Relaxed structures: amorphous Nb73La20Si7 oxide

A learned potential made each cell by melting and quenching, and DFT then relaxed it at 0 K.

A cell of the glass, with its volume free (La6Nb22O68Si2), relaxed in r2SCAN+rVV10:
98
Lattice="11.103 0 0 0 11.103 0 0 0 11.103" pbc="T T T"
O 11.006 0.795 0.102
O 4.159 2.913 0.123
O 1.476 4.048 0.15
O 10.501 5.811 0.307
O 3.226 6.85 0.294
Si 10.52 7.424 0.296
O 0.947 8.001 0.262
Nb 9.344 1.585 0.581
Nb 5.833 2.095 0.564
O 6.695 3.719 0.767
O 5.871 0.177 0.972
Si 2.187 7.563 1.329
Nb 2.526 3.378 1.528
O 9.69 7.864 1.638
O 8.633 11.032 1.643
O 2.363 1.611 1.747
La 8.662 5.062 1.92
O 9.307 2.671 1.977
O 2.805 8.842 2.021
O 4.068 4.419 2.164
O 6.164 6.026 2.168
O 1.391 6.54 2.303
Nb 9.589 9.611 2.484
O 5.625 2.165 2.569
O 6.74 8.918 2.564
O 0.127 10.238 2.672
Nb 6.348 10.745 2.701
O 1.568 3.951 3.144
La 2.442 10.796 3.079
Nb 5.62 4.014 3.412
O 7.405 4.078 3.549
Nb 6.266 7.245 3.575
O 4.792 10.732 3.577
O 10.322 5.486 3.806
Nb 1.059 5.569 3.909
O 7.898 6.942 4.248
O 8.898 9.554 4.15
O 7.217 0.299 4.339
O 4.827 8.302 4.412
O 2.75 6.498 4.481
O 3.186 1.464 4.735
O 5.354 5.762 4.678
O 0.261 7.795 4.805
O 5.228 3.409 5.163
O 1.864 10.472 5.499
O 9.293 1.502 5.601
O 0.743 2.369 5.619
Nb 3.863 7.309 5.677
Nb 8.603 10.865 5.676
La 5.336 0.993 5.753
O 10.451 10.34 5.916
O 1.038 5.289 5.989
La 9.458 6.353 6.011
Nb 0.645 8.984 6.095
Nb 2.121 1.215 6.197
O 9.708 4.106 6.43
O 7.393 5.081 6.527
Nb 5.655 4.829 6.7
O 5.592 7.098 6.723
O 2.493 8.181 6.745
O 3.655 5.59 6.835
O 8.231 9.408 6.843
Nb 10.33 2.504 6.856
O 5.356 9.797 6.916
O 7.285 0.767 7.089
O 2.77 3.004 7.154
O 3.618 0.865 7.474
Nb 2.022 4.74 7.497
O 10.685 8.197 7.476
O 5.688 2.926 7.575
O 0.646 0.935 7.699
Nb 6.133 8.573 7.955
O 7.929 7.279 8.054
O 9.214 1.866 8.308
O 0.506 3.555 8.325
Nb 7.287 1.968 8.615
O 5.88 5.417 8.662
Nb 9.106 9.08 8.682
Nb 3.813 2.371 8.888
O 9.732 5.42 8.867
O 1.405 5.854 8.938
O 7.676 3.702 9.065
O 3.518 4.201 9.106
Nb 7.8 5.63 9.081
O 10.091 10.548 9.085
O 4.878 8.094 9.226
La 2.584 7.914 9.257
O 7.381 9.523 9.251
Nb 0.784 0.413 9.504
O 1.727 10.007 9.501
O 5.502 1.57 9.635
O 2.298 1.625 9.727
Nb 11.071 4.507 9.927
O 9.741 8.018 10.137
O 9.977 3.213 10.621
O 7.711 1.547 10.65
O 7.522 6.044 10.817
La 5.028 5.41 11.009

A cell of the glass, with its volume free (La6Nb22O68Si2), relaxed in r2SCAN+rVV10:
98
Lattice="11.1615 0 0 0 11.1615 0 0 0 11.1615" pbc="T T T"
O 0.493 0.491 0.238
O 2.968 0.96 0.686
La 1.785 9.675 0.724
O 4.538 3.373 0.788
O 8.428 10.062 0.761
O 5.76 0.905 1.014
O 7.026 6.065 1.024
Nb 3.259 6.032 1.131
Nb 9.31 8.166 1.194
O 7.54 3.085 1.295
O 2.278 7.492 1.29
O 9.712 6.259 1.365
Nb 2.841 2.688 1.616
O 9.671 1.055 1.74
Nb 8.192 4.869 1.741
O 2.161 4.552 1.753
Nb 5.938 2.546 2.21
O 10.174 3.849 2.178
O 1.234 2.02 2.388
O 7.988 8.235 2.391
O 10.853 8.621 2.397
La 7.011 10.418 2.624
O 4.283 6.095 2.72
Nb 10.596 2.092 2.951
O 6.223 4.391 3.017
O 2.296 10.186 3.002
O 4.025 2.507 3.139
O 6.546 1.462 3.508
O 0.72 6.384 3.531
O 8.58 5.156 3.579
Si 11.11 7.832 3.815
Si 5.201 5.39 3.855
O 5.487 9.297 3.938
Nb 10.531 5.088 3.995
O 11.13 0.438 4.11
O 0.332 3.493 4.338
O 9.22 2.132 4.415
O 8.586 10.307 4.443
O 9.797 7.224 4.513
Nb 1.607 10.78 4.536
O 5.882 6.574 4.732
O 4.349 4.43 4.843
O 0.794 8.797 4.826
O 2.825 0.992 4.924
Nb 9.125 0.553 5.407
Nb 3.722 2.69 5.374
Nb 5.232 8.461 5.503
O 3.403 8.002 5.69
O 10.036 4.945 5.781
La 8.061 6.269 5.883
O 2.364 3.262 6.321
O 7.151 4.056 6.313
O 7.643 0.913 6.539
O 1.789 10.272 6.541
O 10.575 0.606 6.637
O 5.058 2.31 6.679
O 1.1 6.491 6.739
Nb 1.782 8.195 6.689
O 5.289 9.971 6.685
La 0.011 3.221 6.843
O 6.673 7.98 6.762
Nb 6.919 2.57 7.245
O 11.129 8.914 7.801
O 8.92 2.876 8.027
O 3.415 5.187 8.035
O 9.146 6.748 7.973
Nb 0.496 10.795 8.047
Nb 6.545 9.511 8.153
O 1.118 1.599 8.331
O 2.454 7.913 8.388
O 8.349 9.424 8.357
Nb 1.885 5.961 8.613
O 0.624 4.556 8.672
O 6.601 2.817 9.115
Nb 9.839 7.945 9.064
O 6.536 5.492 9.159
O 10.213 11.087 9.205
O 5.957 11.018 9.255
O 5.919 8.304 9.436
O 1.755 10.617 9.462
O 3.645 1.538 9.553
La 4.527 3.974 9.609
O 0.061 6.917 9.779
Nb 8.694 2.842 9.903
Nb 1.633 1.453 10.128
O 10.508 2.527 10.287
Nb 6.522 6.752 10.382
O 8.235 1.117 10.522
O 2.377 5.631 10.467
O 8.421 7.602 10.533
Nb 4.734 0.325 10.633
O 8.816 4.502 10.824
O 1.985 3.116 10.892
O 4.775 6.242 11.038
O 10.501 9.266 10.991
Nb 9.723 0.041 11.093
La 0.097 4.788 11.122
O 4.112 9.878 11.079

A cell of the glass, with its volume free (La6Nb22O68Si2), relaxed in r2SCAN+rVV10:
98
Lattice="11.2574 0 0 0 11.2574 0 0 0 11.2574" pbc="T T T"
O 1.998 7.692 0.023
O 3.943 5.91 0.134
Si 8.271 11.126 0.178
O 2.868 11.167 0.159
O 10.795 3.312 0.384
O 9.481 7.685 0.355
Nb 5.927 5.863 0.616
O 6.633 7.708 0.649
O 7.024 0.777 0.722
La 9.234 5.131 0.747
O 1.51 4.917 1.068
O 8.816 10.048 1.28
Nb 1.805 10.141 1.327
O 0.253 8.709 1.48
O 4.738 1.693 1.718
O 7.044 5.049 1.752
O 5.955 10.073 2.033
La 2.672 6.628 2.139
Nb 9.638 8.574 2.214
O 2.934 9.067 2.226
O 5.015 6.793 2.326
Nb 6.05 0.812 2.459
O 0.993 0.051 2.629
O 10.224 6.61 2.576
Nb 6.17 8.321 2.569
O 8.003 7.952 2.911
O 9.837 4.1 3.048
O 9.309 0.938 3.054
O 7.111 2.158 3.362
O 1.067 5.448 3.618
Si 10.668 5.401 3.552
O 10.218 9.644 3.697
O 4.984 0.157 3.918
Nb 10.787 0.264 3.87
Nb 8.735 2.664 4.189
O 5.987 8.507 4.451
O 10.768 2.201 4.604
O 8.079 4.311 5.011
O 10.501 5.756 5.131
O 3.184 6.122 5.125
Nb 1.351 6.208 5.467
O 2.895 0.641 5.692
O 0.998 7.955 5.652
Nb 4.687 11.017 5.686
O 10.739 0.029 5.794
O 8.559 1.758 5.802
O 8.281 7.154 5.783
O 6.552 10.419 6.016
O 5.757 6.42 6.111
Nb 6.911 8.408 6.203
Nb 8.815 5.385 6.364
O 3.719 3.706 6.479
Nb 10.641 2.029 6.64
O 4.14 9.418 6.551
O 10.086 3.783 6.747
O 5.082 1.239 6.778
Nb 4.317 5.654 6.809
Nb 3.138 2.007 6.963
O 1.203 2.285 6.961
La 10.727 9.13 7.038
O 1.387 5.277 7.073
O 8.403 9.3 7.217
O 10.115 6.4 7.691
La 7.456 0.418 7.787
O 7.793 4.977 7.827
O 3.539 6.975 7.93
O 6.189 8.188 7.921
O 0.531 10.896 8.192
O 9.731 1.511 8.302
O 5.208 4.831 8.346
Nb 4.444 9.216 8.496
Nb 0.26 5.607 8.636
O 3.086 1.304 8.735
O 6.502 2.288 8.975
O 1.14 7.378 9.01
O 2.756 9.703 9.008
O 5.373 10.71 8.962
O 0.042 3.809 9.202
Nb 6.694 4.121 9.304
O 10.182 8.73 9.367
Nb 1.597 0.03 9.566
O 2.186 5.073 9.61
La 7.832 8.153 9.746
Nb 3.041 6.834 9.938
O 4.614 7.964 9.992
O 7.852 10.462 10.031
Nb 10.075 2.354 10.133
O 8.598 3.509 10.147
O 0.764 1.617 10.192
O 7.3 5.84 10.379
O 10.917 6.057 10.481
La 4.774 1.531 10.607
Nb 11.237 8.045 10.713
O 0.726 10.015 10.795
Nb 1.456 3.752 10.949
O 5.707 3.978 10.913
O 9.488 0.892 11.134
O 2.961 2.834 11.187

A cell of the glass, with its volume free (La6Nb22O68Si2), relaxed in r2SCAN+rVV10:
98
Lattice="11.0081 0 0 0 11.0081 0 0 0 11.0081" pbc="T T T"
O 10.062 5.463 0.147
Nb 5.101 9.454 0.109
O 9.371 2.865 0.352
O 4.379 3.306 0.477
O 4.888 5.954 0.464
Nb 1.339 8.413 0.484
O 1.947 1.489 0.754
O 0.922 4.226 0.826
O 7.993 7.622 0.802
O 6.879 9.975 0.791
O 9.181 0.187 0.946
O 7.04 4.161 0.976
O 10.551 8.075 1.03
Nb 2.656 3.302 1.122
Nb 10.086 4.21 1.552
O 6.775 1.624 1.791
O 4.951 8.447 1.785
O 1.15 10.049 1.938
Nb 7.804 0.035 2.115
Nb 4.236 6.744 2.077
Si 7.128 3.134 2.242
O 2.383 7.474 2.22
O 2.935 5.021 2.312
Nb 8.965 7.426 2.281
O 3.538 0.054 2.36
O 0.063 2.21 2.467
O 9.006 5.533 2.529
Nb 1.644 0.733 2.644
O 8.716 3.124 2.677
O 2.725 2.529 2.858
O 9.088 9.384 2.968
O 0.23 4.681 3.22
Nb 1.404 6.079 3.376
O 10.905 7.411 3.435
O 6.261 10.371 3.422
O 6.305 3.762 3.455
O 5.01 6.224 3.6
O 8.542 0.812 3.796
O 7.768 7.327 3.807
Nb 4.535 0.028 3.939
O 0.08 0.236 3.932
Nb 9.911 2.047 3.986
Nb 10.903 9.306 4.055
La 4.106 3.918 4.404
O 2.483 0.611 4.615
O 4.944 1.636 4.56
O 1.64 9.008 4.739
La 7.676 5.224 4.777
O 2.215 5.813 4.923
O 9.173 3.376 5.088
La 7.314 9.146 5.131
O 4.325 9.559 5.223
O 0.473 2.468 5.312
O 9.949 9.014 5.578
O 9.888 6.392 6.124
Nb 1.638 1.345 6.235
O 5.655 4.71 6.169
O 8.086 0.041 6.257
O 2.969 2.963 6.33
Nb 2.809 9.062 6.352
O 0.051 0.269 6.682
La 10.466 4.125 6.932
O 6.651 8.066 7.047
O 1.273 8.052 7.098
O 6.267 2.167 7.217
O 8.107 4.547 7.158
O 2.546 10.664 7.196
Nb 10.482 7.646 7.332
Nb 9.339 0.105 7.477
O 4.038 8.278 7.587
O 9.368 2.06 7.741
Nb 6.454 4.06 7.707
O 5.679 10.403 7.888
O 1.599 4.932 8.046
Si 5.568 8.753 7.991
O 1.539 2.016 8.068
O 9.486 9.18 8.148
Nb 2.905 3.561 8.195
Nb 5.777 1.154 8.736
O 4.02 1.743 8.684
O 4.537 4.323 8.741
O 10.618 6.457 8.745
O 8.134 0.447 9.197
O 10.504 3.684 9.286
O 6.714 5.349 9.273
O 6.539 2.766 9.643
O 5.716 8.477 9.623
La 2.219 0.293 9.739
O 10.758 0.763 9.719
Nb 9.452 1.983 9.733
Nb 0.675 5.097 9.984
O 2.228 3.673 10.051
O 0.704 9.366 10.066
O 4.942 0.161 10.425
La 9.107 9.341 10.509
Nb 5.797 4.5 10.62
O 1.582 6.678 10.678
O 3.153 9.253 10.991

A cell of the glass, with its volume free (La6Nb22O68Si2), relaxed in r2SCAN+rVV10:
98
Lattice="11.3031 0 0 0 11.3031 0 0 0 11.3031" pbc="T T T"
La 6.589 0.58 0.126
O 7.098 2.994 0.358
O 2.782 6.198 0.538
O 10.477 10.4 0.748
O 9.596 4.134 0.786
O 9.001 7.543 0.891
Nb 10.656 8.375 0.907
O 0.346 6.854 1.299
La 2.925 10.82 1.557
O 0.979 0.706 1.793
Nb 2.26 7.434 1.82
O 6.599 7.794 1.766
O 3.896 8.513 1.818
O 1.289 9.084 1.815
La 8.344 5.588 2.036
O 5.924 10.55 2.081
O 8.617 11.154 2.239
Nb 10.739 0.148 2.563
O 10.228 9 2.84
Nb 5.515 8.837 2.88
O 10.121 1.798 2.968
O 6.476 1.634 3.216
O 6.605 4.65 3.208
O 2.551 6.633 3.434
Nb 7.39 11.292 3.555
O 3.947 10.229 3.775
O 4.261 3.127 4.155
Nb 6.124 3.243 4.228
Si 10.194 8.131 4.187
O 8.938 7.07 4.253
O 4.937 7.653 4.277
O 6.731 9.626 4.313
O 0.087 11.151 4.383
O 1.507 4.205 4.458
O 0.18 7.167 4.523
O 2.776 1.199 4.863
O 8.306 0.302 5.136
Nb 1.659 5.969 5.06
La 10.246 2.271 5.286
O 7.841 2.957 5.284
O 10.087 4.759 5.278
Nb 3.706 10.94 5.44
Nb 2.754 3.011 5.529
O 10.088 9.145 5.451
Si 4.451 7.876 5.807
O 3.384 4.936 5.854
O 2.862 7.519 5.993
O 5.772 3.842 6.102
Nb 9.232 6.13 6.054
Nb 0.2 10.291 6.138
O 5.143 0.595 6.193
O 2.081 10.237 6.2
O 4.785 9.38 6.283
O 1.123 2.643 6.419
O 7.774 5.323 6.723
O 5.374 6.854 6.699
La 7.142 10.292 6.83
O 1.166 5.996 6.859
O 10.956 0.435 7.012
O 8.284 8.122 6.986
Nb 7.662 3.344 7.247
Nb 4.826 5.136 7.151
O 3.654 2.666 7.308
O 9.382 2.859 7.375
O 0.319 8.76 7.632
O 6.847 1.71 7.695
O 10.148 6.5 7.707
Nb 1.77 7.54 7.946
Nb 4.948 1.316 8.253
O 3.497 5.719 8.424
O 3.261 8.6 8.413
O 5.976 4.45 8.506
Nb 9.423 8.092 8.457
O 9.102 10.096 8.528
La 1.284 1.908 8.603
O 3.299 0.262 8.659
O 5.747 10.893 8.777
O 8.108 3.864 9.41
O 1.439 6.712 9.544
O 8.083 7.468 9.588
O 0.178 0.104 9.674
Nb 3.929 9.922 9.733
O 5.344 2.202 9.805
O 10.825 2.91 9.802
O 2.011 3.686 10.039
Nb 2.794 5.267 10.17
Nb 9.937 10.742 10.2
O 10.459 8.686 10.251
O 5.395 8.564 10.409
Nb 6.33 4.234 10.485
O 8.933 1.053 10.678
Nb 9.285 3.035 10.663
O 4.516 4.63 10.737
O 2.535 9.563 10.795
O 7.796 9.767 11.035
Nb 7.05 8.088 11.103
O 4.432 11.2 11.152
O 6.956 5.818 11.278

A cell of the glass, with its volume free (La6Nb22O70Si3), relaxed in r2SCAN+rVV10:
101
Lattice="11.5022 0 0 0 11.5022 0 0 0 11.5022" pbc="T T T"
Nb 3.696 5.55 0.122
O 9.531 5.709 0.055
O 11.022 10.511 0.305
O 2.251 1.284 0.484
O 6.384 8.313 0.545
Si 6.579 1.021 0.571
O 0.604 4.254 0.79
O 3.266 3.778 0.86
Nb 0.281 0.42 1.032
O 5.053 1.135 1.074
O 2.812 6.81 1.088
La 1.012 8.518 1.143
O 5.229 5.765 1.25
Nb 10.51 5.12 1.443
O 9.623 3.291 1.521
Nb 3.444 0.028 1.72
O 7.654 1.042 1.793
O 1.657 10.735 1.827
O 4.429 10.001 1.988
O 11.38 6.676 2.087
Nb 8.39 2.582 2.645
O 6.948 3.633 2.619
O 10.824 0.802 2.66
La 4.677 7.791 2.657
La 4.558 3.12 2.78
O 9.385 5.433 3.034
O 3.376 1.011 3.174
O 2.487 8.348 3.239
O 9.161 7.984 3.724
O 0.183 4.805 4.023
Nb 10.616 6.48 4.137
O 6.676 6.885 4.142
Si 10.62 1.163 4.236
O 6.717 9.689 4.227
O 9.241 2.079 4.293
O 2.786 3.496 4.346
O 0.128 8.176 4.344
O 5.663 1.354 4.372
Si 1.562 8.895 4.423
O 1.543 10.511 4.601
O 0.341 2.052 4.788
O 5.375 4.188 4.777
Nb 7.824 8.309 4.863
O 10.36 11.322 5.114
Nb 1.191 3.729 5.225
O 4.267 6.624 5.237
Nb 5.866 11.256 5.156
O 4.254 10.35 5.388
Nb 6.327 5.537 5.546
O 7.849 4.625 5.836
O 10.056 6.269 5.837
O 1.585 5.765 5.895
O 2.2 8.576 5.919
O 7.741 11.499 5.887
O 2.849 1.071 6.24
Nb 2.508 10.853 6.277
Nb 2.922 6.873 6.441
O 8.885 9.148 6.352
La 4.524 2.682 6.481
O 7.254 7.373 6.613
O 2.452 3.497 6.898
Nb 10.374 10.551 6.858
O 5.623 0.448 7.024
O 0.078 3.766 6.979
O 0.637 10.766 7.131
O 5.628 5.12 7.367
La 9.49 4.571 7.51
Nb 7.461 0.313 7.681
O 4.29 7.846 7.744
O 9.482 0.312 7.847
O 3.119 5.643 8.031
Nb 8.293 8.213 8.133
O 3.039 10.324 8.075
O 7.423 2.122 8.294
O 10.289 9.04 8.284
Nb 1.576 4.307 8.359
O 9.352 6.754 8.518
O 1.621 7.926 8.475
O 7.317 10.099 8.506
O 0.131 5.588 8.704
Nb 4.971 6.358 8.708
O 4.84 2.786 8.796
Nb 11.367 7.491 8.982
O 6.567 7.364 9.143
O 1.267 2.742 9.372
O 7.772 4.581 9.36
Nb 3.213 8.974 9.357
Nb 6.421 3.279 9.552
O 4.971 9.564 9.903
O 5.353 5.003 10.219
O 3.86 7.059 10.189
O 8.344 8.547 10.182
O 2.364 4.683 10.264
Nb 6.693 9.416 10.613
O 11.391 7.658 10.72
O 2.317 9.451 10.828
O 6.812 2.368 11.16
O 6.921 11.209 11.198
Nb 1.601 3.02 11.281
La 7.353 6.202 11.261
O 11.454 1.931 11.444
